Relaxed structures from a DFT study of these cases:
- HfCl4 adsorbed on a full inhibitor layer of 1,2,4-triazole (bound by triazole → C2H2N3* + ½ H2; 5.4 per nm²) on bare Cu(111)
- the reaction HfCl4 → HfCl3* + Cl* at a full inhibitor layer of 1,2,4-triazole (bound by triazole → C2H2N3* + ½ H2; 5.4 per nm²) on bare Cu(111)
- the reaction [C2H2N3]* + HfCl4 → Cl* + [C2H2N3]HfCl3* at a full inhibitor layer of 1,2,4-triazole (bound by triazole → C2H2N3* + ½ H2; 5.4 per nm²) on bare Cu(111)
- HfCl4 adsorbed on a full inhibitor layer of 1,2,4-triazole (bound by triazole → C2H2N3* + ½ H2; 5.4 per nm²), less one molecule per cell, on bare Cu(111)
- the reaction HfCl4 → HfCl3* + Cl* at a full inhibitor layer of 1,2,4-triazole (bound by triazole → C2H2N3* + ½ H2; 5.4 per nm²), less one molecule per cell, on bare Cu(111)

They can include metastable forms and reference structures, such as a clean host or a free molecule. Learned potentials proposed many of the starting structures, and made any amorphous part.

A slab (C16Cl4Cu108H16HfN24), relaxed in r2SCAN+rVV10 with the first 54 atoms held:
169
Lattice="13.0813 0 0 -6.5407 11.3288 0 0 0 27.5" pbc="T T F"
Cu 2.907 0 6
Cu 7.267 0 6
Cu 11.628 0 6
Cu 0.727 1.259 6
Cu 5.087 1.259 6
Cu 9.448 1.259 6
Cu -1.454 2.518 6
Cu 2.907 2.518 6
Cu 7.267 2.518 6
Cu 0.727 3.776 6
Cu 5.087 3.776 6
Cu 9.448 3.776 6
Cu -1.454 5.035 6
Cu 2.907 5.035 6
Cu 7.267 5.035 6
Cu -3.634 6.294 6
Cu 0.727 6.294 6
Cu 5.087 6.294 6
Cu -1.454 7.553 6
Cu 2.907 7.553 6
Cu 7.267 7.553 6
Cu -3.634 8.811 6
Cu 0.727 8.811 6
Cu 5.087 8.811 6
Cu -5.814 10.07 6
Cu -1.453 10.07 6
Cu 2.907 10.07 6
Cu 1.454 0 8.055
Cu 5.814 0 8.055
Cu 10.174 0 8.055
Cu -0.727 1.259 8.055
Cu 3.634 1.259 8.055
Cu 7.994 1.259 8.055
Cu 1.454 2.518 8.055
Cu 5.814 2.518 8.055
Cu 10.174 2.518 8.055
Cu -0.727 3.776 8.055
Cu 3.634 3.776 8.055
Cu 7.994 3.776 8.055
Cu -2.907 5.035 8.055
Cu 1.454 5.035 8.055
Cu 5.814 5.035 8.055
Cu -0.727 6.294 8.055
Cu 3.634 6.294 8.055
Cu 7.994 6.294 8.055
Cu -2.907 7.553 8.055
Cu 1.454 7.553 8.055
Cu 5.814 7.553 8.055
Cu -5.087 8.811 8.055
Cu -0.727 8.811 8.055
Cu 3.634 8.811 8.055
Cu -2.907 10.07 8.055
Cu 1.454 10.07 8.055
Cu 5.814 10.07 8.055
Cu 8.702 0.001 10.076
Cu 2.155 1.251 10.113
Cu 6.528 1.253 10.07
Cu 10.904 1.266 10.117
Cu -0.01 2.515 10.146
Cu 4.34 2.529 10.1
Cu 8.719 2.505 10.141
Cu 2.168 3.744 10.107
Cu 6.521 3.726 10.145
Cu -0.011 5.008 10.106
Cu 4.389 5.024 10.129
Cu 8.733 5.024 10.102
Cu -2.194 6.273 10.126
Cu 2.185 6.283 10.078
Cu 6.54 6.268 10.075
Cu 4.352 7.543 10.137
Cu -0.004 7.557 10.089
Cu -2.203 8.818 10.116
Cu 2.162 8.789 10.105
Cu 6.516 8.766 10.09
Cu -4.368 10.037 10.055
Cu 4.372 10.07 10.121
Cu -2.18 11.292 10.09
Cu 6.534 11.32 10.06
Cu 10.889 3.783 10.166
Cu 8.713 7.524 10.153
Cu -0.024 10.05 10.169
Cu 5.033 1.228 12.032
Cu 0.737 6.319 12.047
Cu 7.273 10.009 12.011
Cu 2.885 10.073 12.046
Cu 7.207 0.011 12.104
Cu 9.548 1.192 12.13
Cu 2.932 5.027 12.054
Cu 7.268 4.976 12.053
Cu 7.239 7.479 12.148
Cu -1.45 7.595 12.059
Cu -3.663 11.276 12.052
Cu 5.147 11.307 12.145
Cu 0.735 1.176 12.162
Cu 2.881 2.418 12.164
Cu 7.195 2.472 12.197
Cu -1.484 2.627 12.173
Cu 0.814 3.749 12.173
Cu 9.385 3.731 12.187
Cu -1.437 5.121 12.212
Cu -3.628 6.327 12.223
Cu 5.123 6.253 12.175
Cu 2.938 7.501 12.152
Cu -3.703 8.782 12.153
Cu 0.682 8.858 12.218
Cu 5.041 8.903 12.184
Cu 5.09 3.792 12.269
Cu -1.476 10.096 12.321
N -0.477 0.838 13.828
N 7.52 1.308 13.843
N 6.002 7.11 13.854
N 8.852 0.944 13.952
N 11.87 1.996 14.021
N 3.494 2.475 14.011
N 9.094 4.346 14.031
N 0.571 4.365 14.038
N -0.575 5.139 14.008
N 2.384 7.75 14.004
N 5.452 8.369 14.048
N -3.422 9.253 14.006
N 4.524 3.388 14.15
N 9.311 5.707 14.097
N 1.281 8.579 14.088
N -2.204 9.869 14.211
C 6.964 0.969 15.019
C -0.114 0.439 15.067
C 6.249 6.636 15.092
C 8.977 0.41 15.165
H 5.927 1.165 15.239
C 3.297 1.956 15.227
C -0.669 5.698 15.208
C 2.597 7.287 15.222
C -4.071 9.32 15.172
H -6.049 10.891 15.232
C -1.229 2.193 15.332
C 8.919 3.948 15.297
C 1.077 4.504 15.255
H 6.697 5.669 15.257
H -5.053 8.89 15.313
H 2.542 1.211 15.432
C 4.844 3.352 15.447
C 9.262 6.011 15.398
C 5.415 8.537 15.364
C 0.911 8.559 15.358
H 9.918 0.036 15.542
H -1.437 6.391 15.504
H 3.377 6.589 15.485
C -2.224 10.239 15.499
H 8.73 2.922 15.571
H 1.979 4.029 15.604
H -1.722 3.035 15.796
H -3.666 7.008 15.781
H 0.064 9.09 15.752
H 5.014 9.421 15.84
N 7.83 0.417 15.862
H 5.621 3.959 15.886
N -0.562 1.243 16.017
N 0.335 5.33 16.016
N 5.906 7.487 16.048
H -1.4 10.726 15.995
N 4.114 2.474 16.145
N 1.695 7.758 16.101
N -3.362 9.92 16.124
N 9.022 4.948 16.173
Cl -1.11 7.679 17.62
Cl 3.07 5.349 17.654
Hf 0.989 6.514 18.041
Cl 0.05 4.859 19.38
Cl 1.868 8.127 19.465

A slab (C16Cl4Cu108H16HfN24), relaxed in r2SCAN+rVV10 with the first 54 atoms held:
169
Lattice="13.0813 0 0 -6.5407 11.3288 0 0 0 27.5" pbc="T T F"
Cu 2.907 0 6
Cu 7.267 0 6
Cu 11.628 0 6
Cu 0.727 1.259 6
Cu 5.087 1.259 6
Cu 9.448 1.259 6
Cu -1.454 2.518 6
Cu 2.907 2.518 6
Cu 7.267 2.518 6
Cu 0.727 3.776 6
Cu 5.087 3.776 6
Cu 9.448 3.776 6
Cu -1.454 5.035 6
Cu 2.907 5.035 6
Cu 7.267 5.035 6
Cu -3.634 6.294 6
Cu 0.727 6.294 6
Cu 5.087 6.294 6
Cu -1.454 7.553 6
Cu 2.907 7.553 6
Cu 7.267 7.553 6
Cu -3.634 8.811 6
Cu 0.727 8.811 6
Cu 5.087 8.811 6
Cu -5.814 10.07 6
Cu -1.453 10.07 6
Cu 2.907 10.07 6
Cu 1.454 0 8.055
Cu 5.814 0 8.055
Cu 10.174 0 8.055
Cu -0.727 1.259 8.055
Cu 3.634 1.259 8.055
Cu 7.994 1.259 8.055
Cu 1.454 2.518 8.055
Cu 5.814 2.518 8.055
Cu 10.174 2.518 8.055
Cu -0.727 3.776 8.055
Cu 3.634 3.776 8.055
Cu 7.994 3.776 8.055
Cu -2.907 5.035 8.055
Cu 1.454 5.035 8.055
Cu 5.814 5.035 8.055
Cu -0.727 6.294 8.055
Cu 3.634 6.294 8.055
Cu 7.994 6.294 8.055
Cu -2.907 7.553 8.055
Cu 1.454 7.553 8.055
Cu 5.814 7.553 8.055
Cu -5.087 8.811 8.055
Cu -0.727 8.811 8.055
Cu 3.634 8.811 8.055
Cu -2.907 10.07 8.055
Cu 1.454 10.07 8.055
Cu 5.814 10.07 8.055
Cu 6.532 1.226 10.076
Cu 10.905 1.242 10.112
Cu 2.159 1.265 10.129
Cu -0.022 2.514 10.145
Cu 4.33 2.523 10.099
Cu 8.731 2.497 10.088
Cu 2.16 3.744 10.111
Cu 6.516 3.755 10.083
Cu -0.019 5.014 10.097
Cu 4.376 5.022 10.127
Cu 8.729 5.025 10.097
Cu -2.205 6.268 10.124
Cu 2.185 6.293 10.083
Cu 6.523 6.275 10.078
Cu 8.731 7.53 10.129
Cu -0.004 7.557 10.081
Cu -2.196 8.821 10.115
Cu 6.509 8.788 10.071
Cu -4.359 10.039 10.065
Cu -2.179 11.302 10.09
Cu 2.159 11.294 10.101
Cu 6.532 11.32 10.058
Cu 10.893 3.77 10.15
Cu 4.351 7.535 10.163
Cu 2.18 8.806 10.161
Cu 4.358 10.05 10.161
Cu -0.018 10.053 10.177
Cu 5.053 1.24 12.049
Cu 7.245 2.49 12.046
Cu 7.256 5.004 12.049
Cu 0.724 6.29 12.038
Cu 7.291 10.022 12.015
Cu 0.735 1.196 12.149
Cu 9.45 1.221 12.087
Cu 2.917 5.006 12.054
Cu 7.237 7.52 12.057
Cu -1.483 7.562 12.054
Cu -3.655 11.302 12.057
Cu 5.16 11.295 12.144
Cu 7.184 0.048 12.183
Cu 2.871 2.45 12.235
Cu 11.546 2.567 12.188
Cu 5.131 3.735 12.191
Cu 9.37 3.698 12.151
Cu 0.767 3.753 12.16
Cu -1.5 5.094 12.183
Cu 5.11 6.201 12.212
Cu 9.391 6.314 12.25
Cu 2.941 7.491 12.188
Cu -3.705 8.772 12.178
Cu 0.651 8.81 12.187
Cu 5.126 8.833 12.221
Cu 2.949 10.073 12.19
Cu -1.491 10.096 12.264
N -0.414 0.844 13.816
N 2.635 10.959 13.946
N 7.892 0.14 14.012
N 4.752 3.223 14.04
N 9.129 4.239 13.997
N 0.452 4.383 13.995
N -0.761 5.044 14.014
N 5.474 6.823 14.044
N 2.318 7.691 14.038
N 1.104 8.348 14.036
N -3.324 9.147 14.049
N 11.816 1.911 14.057
N 3.514 2.617 14.11
N 9.115 5.613 14.1
N 5.443 8.202 14.067
N -2.162 9.886 14.132
C 0.127 0.541 15.017
H -5.67 11.095 15.134
C 5.335 2.985 15.218
C 8.928 3.774 15.232
C 0.968 4.521 15.207
C -0.887 5.542 15.235
C -3.937 9.307 15.225
C 3.11 11.036 15.196
C 7.709 0.479 15.288
C 3.455 2.073 15.331
C 5.793 6.449 15.289
C 2.533 7.32 15.29
C 0.672 8.33 15.286
C 5.734 8.538 15.327
C -1.182 2.14 15.362
C 8.904 5.862 15.399
C -2.177 10.423 15.358
H 8.905 2.719 15.464
H 6.329 3.336 15.458
H 1.922 4.126 15.513
H -4.881 8.835 15.456
H 4.101 10.71 15.46
H 5.876 5.419 15.589
H -1.717 6.14 15.57
H 3.388 6.76 15.624
H -0.266 8.745 15.61
H 6.798 0.929 15.653
H 2.592 1.538 15.698
H 5.784 9.559 15.669
H -1.391 11.052 15.736
H 8.861 6.855 15.813
H 11.345 2.918 15.865
N -0.326 1.312 15.992
N 4.565 2.279 16.047
N 0.169 5.243 16.011
N 8.777 0.227 16.055
N 8.786 4.75 16.132
N 5.961 7.484 16.114
N 1.524 7.683 16.102
N -3.26 10.089 16.065
Cl 2.928 5.231 17.601
Cl -1.263 7.565 17.649
Hf 0.837 6.396 18.031
Cl -0.097 4.698 19.32
Cl 1.714 7.943 19.524

A slab (C16Cu108H16N24), relaxed in r2SCAN+rVV10 with the first 54 atoms held:
164
Lattice="13.0813 0 0 -6.5407 11.3288 0 0 0 25" pbc="T T F"
Cu 2.907 0 6
Cu 7.267 0 6
Cu 11.628 0 6
Cu 0.727 1.259 6
Cu 5.087 1.259 6
Cu 9.448 1.259 6
Cu -1.454 2.518 6
Cu 2.907 2.518 6
Cu 7.267 2.518 6
Cu 0.727 3.776 6
Cu 5.087 3.776 6
Cu 9.448 3.776 6
Cu -1.454 5.035 6
Cu 2.907 5.035 6
Cu 7.267 5.035 6
Cu -3.634 6.294 6
Cu 0.727 6.294 6
Cu 5.087 6.294 6
Cu -1.454 7.553 6
Cu 2.907 7.553 6
Cu 7.267 7.553 6
Cu -3.634 8.811 6
Cu 0.727 8.811 6
Cu 5.087 8.811 6
Cu -5.814 10.07 6
Cu -1.453 10.07 6
Cu 2.907 10.07 6
Cu 1.454 0 8.056
Cu 5.814 0 8.056
Cu 10.174 0 8.056
Cu -0.727 1.259 8.056
Cu 3.634 1.259 8.056
Cu 7.994 1.259 8.056
Cu 1.454 2.518 8.056
Cu 5.814 2.518 8.056
Cu 10.174 2.518 8.056
Cu -0.727 3.776 8.056
Cu 3.634 3.776 8.056
Cu 7.994 3.776 8.056
Cu -2.907 5.035 8.056
Cu 1.454 5.035 8.056
Cu 5.814 5.035 8.056
Cu -0.727 6.294 8.056
Cu 3.634 6.294 8.056
Cu 7.994 6.294 8.056
Cu -2.907 7.553 8.056
Cu 1.454 7.553 8.056
Cu 5.814 7.553 8.056
Cu -5.087 8.811 8.056
Cu -0.727 8.811 8.056
Cu 3.634 8.811 8.056
Cu -2.907 10.07 8.056
Cu 1.454 10.07 8.056
Cu 5.814 10.07 8.056
Cu 6.536 1.221 10.075
Cu 10.908 1.245 10.108
Cu 2.159 1.262 10.123
Cu -0.019 2.516 10.145
Cu 4.332 2.52 10.098
Cu 8.73 2.501 10.083
Cu 2.16 3.743 10.109
Cu 6.513 3.753 10.083
Cu 10.894 3.772 10.148
Cu -0.016 5.019 10.105
Cu 4.373 5.02 10.128
Cu 8.729 5.023 10.095
Cu -2.206 6.269 10.118
Cu 2.176 6.288 10.093
Cu 6.52 6.275 10.074
Cu -0.001 7.545 10.091
Cu 8.731 7.533 10.128
Cu -2.196 8.819 10.116
Cu 6.504 8.787 10.067
Cu -4.359 10.038 10.064
Cu -2.179 11.302 10.083
Cu 2.161 11.287 10.1
Cu 6.53 11.319 10.055
Cu 4.343 7.533 10.167
Cu 2.179 8.8 10.169
Cu -0.014 10.046 10.177
Cu 4.353 10.05 10.164
Cu 5.063 1.238 12.041
Cu 7.249 2.489 12.044
Cu 7.255 5.001 12.041
Cu 7.235 7.521 12.048
Cu 7.285 10.022 12.009
Cu 0.735 1.194 12.142
Cu 9.449 1.223 12.067
Cu 2.925 4.993 12.056
Cu 0.721 6.279 12.086
Cu -1.495 7.563 12.053
Cu -3.656 11.3 12.05
Cu 5.151 11.299 12.143
Cu 7.2 0.042 12.185
Cu 2.873 2.443 12.222
Cu 11.553 2.572 12.185
Cu 0.767 3.75 12.166
Cu 5.137 3.731 12.199
Cu 9.375 3.695 12.156
Cu -1.506 5.095 12.178
Cu 5.113 6.202 12.209
Cu 9.384 6.313 12.235
Cu 2.935 7.473 12.205
Cu -3.71 8.774 12.192
Cu 0.646 8.796 12.194
Cu 5.12 8.833 12.214
Cu -1.486 10.101 12.243
Cu 2.948 10.06 12.206
N -0.418 0.846 13.814
N 7.901 0.1 14.017
N 9.181 4.243 14.012
N 0.511 4.513 13.962
N -0.707 5.165 13.977
N 5.485 6.839 14.04
N 2.244 7.568 14.041
N 1.032 8.228 14.027
N 2.616 10.858 13.996
N 11.843 1.935 14.055
N 3.51 2.596 14.099
N 4.743 3.21 14.052
N 9.12 5.616 14.086
N 5.437 8.214 14.066
N -3.326 9.21 14.063
N -2.169 9.955 14.108
C 0.133 0.543 15.008
H -5.679 11.081 15.119
C 0.971 4.587 15.216
C -0.87 5.582 15.237
C 3.102 11.029 15.23
C 7.739 0.561 15.257
C 3.404 2.102 15.336
C 5.279 3.03 15.262
C 8.97 3.797 15.251
C 5.846 6.467 15.272
C 2.592 7.495 15.329
C 0.758 8.497 15.306
C 5.762 8.555 15.315
C -3.886 9.341 15.267
C -2.132 10.474 15.339
C -1.127 2.179 15.355
C 8.872 5.884 15.371
H 8.978 2.747 15.504
H 6.264 3.391 15.522
H 1.915 4.16 15.513
H -4.82 8.867 15.529
H 4.077 10.681 15.524
H 6.845 1.074 15.577
H 5.964 5.438 15.56
H -1.736 6.141 15.554
H -0.142 9.005 15.61
H 2.531 1.571 15.684
H 3.492 7.008 15.665
H 5.805 9.577 15.653
H -1.337 11.114 15.682
H 8.773 6.885 15.754
H -1.65 2.982 15.85
N 8.796 0.334 16.043
N -0.284 1.337 15.983
N 0.14 5.232 16.035
N 4.479 2.356 16.092
N 8.774 4.787 16.128
N 6.025 7.503 16.097
N 1.701 8.064 16.142
N -3.175 10.112 16.093

A slab (C16Cu108H16N24), relaxed in r2SCAN+rVV10 with the first 54 atoms held:
164
Lattice="13.0813 0 0 -6.5407 11.3288 0 0 0 25" pbc="T T F"
Cu 2.907 0 6
Cu 7.267 0 6
Cu 11.628 0 6
Cu 0.727 1.259 6
Cu 5.087 1.259 6
Cu 9.448 1.259 6
Cu -1.454 2.518 6
Cu 2.907 2.518 6
Cu 7.267 2.518 6
Cu 0.727 3.776 6
Cu 5.087 3.776 6
Cu 9.448 3.776 6
Cu -1.454 5.035 6
Cu 2.907 5.035 6
Cu 7.267 5.035 6
Cu -3.634 6.294 6
Cu 0.727 6.294 6
Cu 5.087 6.294 6
Cu -1.454 7.553 6
Cu 2.907 7.553 6
Cu 7.267 7.553 6
Cu -3.634 8.811 6
Cu 0.727 8.811 6
Cu 5.087 8.811 6
Cu -5.814 10.07 6
Cu -1.453 10.07 6
Cu 2.907 10.07 6
Cu 1.454 0 8.056
Cu 5.814 0 8.056
Cu 10.174 0 8.056
Cu -0.727 1.259 8.056
Cu 3.634 1.259 8.056
Cu 7.994 1.259 8.056
Cu 1.454 2.518 8.056
Cu 5.814 2.518 8.056
Cu 10.174 2.518 8.056
Cu -0.727 3.776 8.056
Cu 3.634 3.776 8.056
Cu 7.994 3.776 8.056
Cu -2.907 5.035 8.056
Cu 1.454 5.035 8.056
Cu 5.814 5.035 8.056
Cu -0.727 6.294 8.056
Cu 3.634 6.294 8.056
Cu 7.994 6.294 8.056
Cu -2.907 7.553 8.056
Cu 1.454 7.553 8.056
Cu 5.814 7.553 8.056
Cu -5.087 8.811 8.056
Cu -0.727 8.811 8.056
Cu 3.634 8.811 8.056
Cu -2.907 10.07 8.056
Cu 1.454 10.07 8.056
Cu 5.814 10.07 8.056
Cu 2.151 1.242 10.108
Cu 6.529 1.249 10.07
Cu 10.89 1.257 10.127
Cu -0.019 2.502 10.133
Cu 4.342 2.52 10.099
Cu 8.714 2.504 10.148
Cu 2.171 3.729 10.1
Cu 6.517 3.727 10.134
Cu 0.001 5.004 10.106
Cu 4.376 5.024 10.117
Cu 8.733 5.02 10.096
Cu -2.191 6.275 10.098
Cu 2.162 6.269 10.091
Cu 6.537 6.264 10.064
Cu 0.007 7.546 10.096
Cu 4.342 7.534 10.133
Cu 8.713 7.525 10.146
Cu -2.206 8.818 10.103
Cu 2.163 8.777 10.104
Cu 6.509 8.758 10.084
Cu -4.374 10.03 10.054
Cu 4.368 10.059 10.122
Cu -2.18 11.294 10.082
Cu 2.168 11.323 10.073
Cu 6.523 11.312 10.056
Cu 10.889 3.78 10.159
Cu -0.018 10.037 10.155
Cu 5.049 1.222 12.043
Cu 7.274 4.979 12.04
Cu -1.461 7.614 12.032
Cu 7.26 9.996 12.005
Cu -3.666 11.258 12.042
Cu 7.236 0.008 12.08
Cu 0.727 1.148 12.15
Cu 2.923 4.99 12.052
Cu 0.706 6.327 12.119
Cu 2.934 7.453 12.145
Cu 7.254 7.472 12.126
Cu 2.881 10.056 12.052
Cu 5.127 11.292 12.147
Cu 9.509 1.183 12.154
Cu 2.894 2.374 12.167
Cu 7.178 2.488 12.19
Cu -1.497 2.615 12.169
Cu 0.813 3.682 12.153
Cu 9.389 3.737 12.196
Cu 5.08 3.806 12.238
Cu -1.425 5.107 12.168
Cu -3.604 6.326 12.19
Cu 5.132 6.255 12.155
Cu -3.703 8.786 12.171
Cu 0.702 8.869 12.233
Cu 5.022 8.88 12.187
Cu -1.45 10.102 12.267
N 12.585 0.82 13.829
N -0.254 5.446 13.821
N 6.096 7.128 13.836
N 7.501 1.568 13.938
N 8.784 1.061 13.98
N 11.879 1.995 14.017
N 3.561 2.454 14.017
N 0.672 4.423 13.981
N 2.283 7.518 13.986
N 5.478 8.349 14.044
N -3.367 9.299 14.025
N 4.447 3.504 14.124
N 9.197 4.385 14.055
N 9.454 5.739 14.073
N 1.337 8.521 14.075
N -2.135 9.904 14.147
C -0.099 0.445 15.062
C 6.982 1.322 15.147
C -0.409 5.978 15.05
C 6.412 6.674 15.064
C 8.929 0.547 15.2
H 6.929 5.739 15.216
H -1.053 6.823 15.231
C 2.692 7.295 15.238
C -3.93 9.365 15.233
H -6.047 10.887 15.228
C 3.32 2.047 15.266
C -1.173 2.225 15.321
C 9.09 4.023 15.337
C 0.98 4.427 15.273
H 5.986 1.624 15.426
C 4.644 3.663 15.435
C 9.501 6.075 15.363
C 5.464 8.52 15.359
C 1.269 8.822 15.374
H -4.901 8.94 15.447
C -2.057 10.275 15.428
H 9.842 0.073 15.527
H 2.656 1.228 15.499
H 3.426 6.541 15.481
H 8.889 3.013 15.651
H 1.678 3.735 15.716
H -3.392 7.08 15.702
H -1.631 3.09 15.777
H 5.293 4.419 15.848
H 5.018 9.378 15.837
H 0.618 9.585 15.764
H -1.2 10.782 15.842
N 7.836 0.698 15.962
N -0.5 1.281 16.009
N 0.323 5.37 15.97
N 6.04 7.503 16.032
N 2.097 8.091 16.127
N -3.147 9.958 16.139
N 3.97 2.776 16.179
N 9.278 5.042 16.182

A slab (C16Cl4Cu108H16HfN24), relaxed in r2SCAN+rVV10 with the first 54 atoms held:
169
Lattice="13.0813 0 0 -6.5407 11.3288 0 0 0 27.5" pbc="T T F"
Cu 2.907 0 6
Cu 7.267 0 6
Cu 11.628 0 6
Cu 0.727 1.259 6
Cu 5.087 1.259 6
Cu 9.448 1.259 6
Cu -1.454 2.518 6
Cu 2.907 2.518 6
Cu 7.267 2.518 6
Cu 0.727 3.776 6
Cu 5.087 3.776 6
Cu 9.448 3.776 6
Cu -1.454 5.035 6
Cu 2.907 5.035 6
Cu 7.267 5.035 6
Cu -3.634 6.294 6
Cu 0.727 6.294 6
Cu 5.087 6.294 6
Cu -1.454 7.553 6
Cu 2.907 7.553 6
Cu 7.267 7.553 6
Cu -3.634 8.811 6
Cu 0.727 8.811 6
Cu 5.087 8.811 6
Cu -5.814 10.07 6
Cu -1.453 10.07 6
Cu 2.907 10.07 6
Cu 1.454 0 8.055
Cu 5.814 0 8.055
Cu 10.174 0 8.055
Cu -0.727 1.259 8.055
Cu 3.634 1.259 8.055
Cu 7.994 1.259 8.055
Cu 1.454 2.518 8.055
Cu 5.814 2.518 8.055
Cu 10.174 2.518 8.055
Cu -0.727 3.776 8.055
Cu 3.634 3.776 8.055
Cu 7.994 3.776 8.055
Cu -2.907 5.035 8.055
Cu 1.454 5.035 8.055
Cu 5.814 5.035 8.055
Cu -0.727 6.294 8.055
Cu 3.634 6.294 8.055
Cu 7.994 6.294 8.055
Cu -2.907 7.553 8.055
Cu 1.454 7.553 8.055
Cu 5.814 7.553 8.055
Cu -5.087 8.811 8.055
Cu -0.727 8.811 8.055
Cu 3.634 8.811 8.055
Cu -2.907 10.07 8.055
Cu 1.454 10.07 8.055
Cu 5.814 10.07 8.055
Cu 6.522 1.252 10.047
Cu 8.706 0.001 10.083
Cu 10.884 1.257 10.105
Cu 4.322 2.537 10.097
Cu 8.715 2.494 10.144
Cu 2.149 3.744 10.126
Cu 6.529 3.732 10.123
Cu -0.022 4.992 10.1
Cu 4.39 5.033 10.129
Cu 8.727 5.018 10.092
Cu -2.193 6.267 10.117
Cu 2.191 6.277 10.061
Cu 6.519 6.275 10.089
Cu 8.726 7.532 10.098
Cu -0.008 7.552 10.082
Cu -2.202 8.798 10.066
Cu 2.171 8.775 10.104
Cu 6.525 8.815 10.099
Cu -4.371 10.06 10.128
Cu -0.005 10.05 10.115
Cu 4.364 10.051 10.078
Cu -6.516 11.316 10.121
Cu -2.221 11.299 10.096
Cu 2.161 1.254 10.189
Cu -0.008 2.498 10.168
Cu 10.878 3.765 10.152
Cu 4.356 7.527 10.157
Cu 5.039 1.24 12.003
Cu 2.926 5.036 12.042
Cu 0.742 6.295 12.005
Cu 7.253 7.512 12.041
Cu 2.901 10.067 12.033
Cu 11.56 2.546 12.148
Cu 7.251 5.005 12.057
Cu -1.415 7.538 12.059
Cu -3.636 8.779 12.118
Cu 5.039 8.868 12.137
Cu -1.475 10.068 12.122
Cu 0.648 11.327 12.079
Cu 5.1 11.297 12.064
Cu 2.942 0.022 12.213
Cu 9.508 1.174 12.192
Cu 2.884 2.514 12.226
Cu 7.195 2.461 12.158
Cu 9.366 3.715 12.185
Cu 0.77 3.788 12.222
Cu 5.12 3.794 12.19
Cu -1.489 5.067 12.169
Cu 9.404 6.318 12.174
Cu 2.901 7.484 12.172
Cu 0.728 8.869 12.193
Cu 7.262 9.983 12.187
Cu 0.707 1.209 12.252
Cu 5.133 6.269 12.303
N 7.399 1.225 13.809
N 8.741 0.985 14.046
N 11.845 2.06 14.01
N 8.913 4.36 14.011
N -0.819 5.101 14.043
N 9.088 5.725 14.039
N 5.099 8.415 14.014
Cl -2.011 8.557 13.984
N -5.047 9.97 14.015
N -0.135 1.244 14.085
N 3.488 2.772 14.105
N 4.684 3.45 14.076
N 0.363 4.396 14.121
N 2.244 7.629 14.058
N -4.023 10.886 14.089
N 5.364 7.079 14.187
N 1.303 8.633 14.153
C 6.762 0.86 14.938
H 5.692 0.949 15.042
C 8.49 4.03 15.236
C -1.037 5.609 15.241
C 2.28 7.027 15.225
C 4.92 8.927 15.228
C -5.081 9.371 15.208
C 8.796 0.5 15.283
C 11.448 2.265 15.262
C 5.083 3.538 15.344
C 8.763 6.105 15.277
C -3.521 10.755 15.317
C 0.034 1.006 15.392
C 3.262 2.511 15.393
C 0.776 4.516 15.368
C 0.845 8.598 15.389
H 4.723 9.976 15.39
H 10.608 2.891 15.51
H 8.266 3.016 15.526
H -1.884 6.223 15.491
H 2.922 6.193 15.453
C 5.353 6.9 15.515
H 7.282 8.612 15.462
H 6.019 3.992 15.63
H 8.847 7.127 15.611
H 3.854 0.005 15.678
H 2.383 1.987 15.73
H 9.722 0.235 15.769
H 0.808 0.372 15.788
H 1.678 4.077 15.755
H 0.113 9.28 15.787
N 7.589 0.416 15.876
H 5.558 5.953 15.986
N 8.388 5.081 16.055
N -0.06 5.275 16.11
N 1.42 7.6 16.101
N -4.158 9.837 16.053
N -0.873 1.622 16.157
N 4.224 2.973 16.202
N 5.072 8.017 16.198
Hf 0.56 6.618 17.882
Cl -1.714 6.749 18.327
Cl 1.85 4.874 18.669
Cl 1.278 8.441 19.134
